Relaxed structures: Pnma MoO3(100) on F-43m BP(110)

5 cells of MoO3(100) on 5 of BP(110), with [011] along [1-1-2]; the film is strained by +3.3% and −2.5% in the plane and +0.1% along its normal. The learned potential PET-MAD placed the film on the substrate, for up to three pairs of terminations. DFT then relaxed up to 6 Å on each side of the interface, with the rest of the substrate held and the rest of the film rigid, and the same atoms of each slab alone.

The strained slab of Pnma MoO3(100) alone (30 Mo and 90 O atoms), relaxed in r2SCAN+rVV10:
120
Lattice="3.201 4.527 0 -9.6031 9.0539 0 0 0 33.6" pbc="T T F"
O -0.171 0.784 6.944
O -0.812 4.405 6.944
O -5.295 7.121 6.943
O -1.453 8.027 6.944
O -5.933 10.744 6.944
Mo -0.355 0.747 8.599
Mo -0.995 4.369 8.599
Mo -5.477 7.085 8.599
Mo -1.635 7.991 8.599
Mo -6.117 10.707 8.599
O -2.681 3.981 8.805
O 1.16 4.888 8.806
O -3.321 7.602 8.804
O -7.803 10.319 8.805
O -3.963 11.226 8.803
O -0.365 2.618 9.138
O -4.846 5.334 9.137
O -1.004 6.239 9.137
O -5.487 8.956 9.138
O -6.126 12.577 9.137
O -0.028 0.81 10.946
O -0.668 4.432 10.946
O -5.149 7.148 10.945
O -1.309 8.053 10.946
O -5.79 10.77 10.945
O -2.197 2.168 11.272
O 1.644 3.073 11.272
O -2.837 5.79 11.272
O -7.318 8.505 11.272
O -3.477 9.41 11.272
Mo -0.036 2.681 11.479
Mo -4.517 5.397 11.479
Mo -0.676 6.303 11.479
Mo -5.157 9.019 11.479
Mo -5.797 12.64 11.479
O -0.218 2.644 13.139
O -4.7 5.36 13.139
O -0.858 6.266 13.139
O -5.34 8.982 13.139
O -5.98 12.603 13.139
O -2.461 4.001 13.752
O 1.38 4.907 13.752
O -6.942 6.717 13.752
O -3.101 7.623 13.752
O -7.583 10.339 13.752
Mo -2.283 4.051 15.418
Mo 1.558 4.957 15.418
Mo -6.764 6.768 15.418
Mo -2.923 7.673 15.418
Mo -7.405 10.389 15.418
O 0.029 0.865 15.624
O -0.612 4.487 15.624
O -5.093 7.203 15.624
O -1.252 8.108 15.624
O -5.733 10.824 15.624
O -2.283 2.191 15.953
O 1.559 3.096 15.953
O -2.923 5.812 15.953
O -7.404 8.528 15.953
O -3.563 9.434 15.953
O -2.591 3.993 17.753
O 1.25 4.899 17.753
O -7.072 6.71 17.753
O -3.231 7.615 17.753
O -7.712 10.331 17.753
O -0.427 2.609 18.086
O -4.909 5.325 18.086
O -1.068 6.23 18.086
O -5.549 8.947 18.086
O -6.189 12.568 18.086
Mo 1.247 3.031 18.289
Mo -3.234 5.747 18.289
Mo 0.607 6.652 18.289
Mo -7.716 8.463 18.289
Mo -3.875 9.369 18.289
O 1.425 3.074 19.955
O -3.057 5.79 19.955
O 0.784 6.696 19.955
O -7.538 8.506 19.955
O -3.697 9.412 19.955
O -0.179 0.812 20.565
O -0.819 4.433 20.565
O -5.301 7.149 20.565
O -1.459 8.055 20.565
O -5.941 10.771 20.565
Mo -0.356 0.774 22.228
Mo -0.996 4.395 22.228
Mo -5.478 7.112 22.228
Mo -1.637 8.017 22.228
Mo -6.118 10.733 22.228
O -2.676 4.003 22.439
O 1.165 4.908 22.439
O -3.317 7.624 22.439
O -7.798 10.34 22.439
O -3.957 11.246 22.439
O -0.365 2.644 22.76
O -4.847 5.36 22.76
O -1.005 6.265 22.76
O -5.487 8.982 22.76
O -6.127 12.603 22.76
O -0.047 0.836 24.569
O -0.687 4.457 24.569
O -5.169 7.174 24.569
O -1.328 8.079 24.569
O -5.809 10.795 24.569
O -2.213 2.191 24.919
O 1.628 3.097 24.919
O -2.853 5.813 24.919
O -7.335 8.529 24.919
O -3.493 9.435 24.919
Mo -0.058 2.705 25.117
Mo -4.539 5.421 25.117
Mo -0.698 6.327 25.117
Mo -5.179 9.043 25.117
Mo -5.819 12.664 25.117
O -0.247 2.67 26.772
O -4.728 5.386 26.772
O -0.887 6.292 26.772
O -5.368 9.008 26.772
O -6.008 12.63 26.772
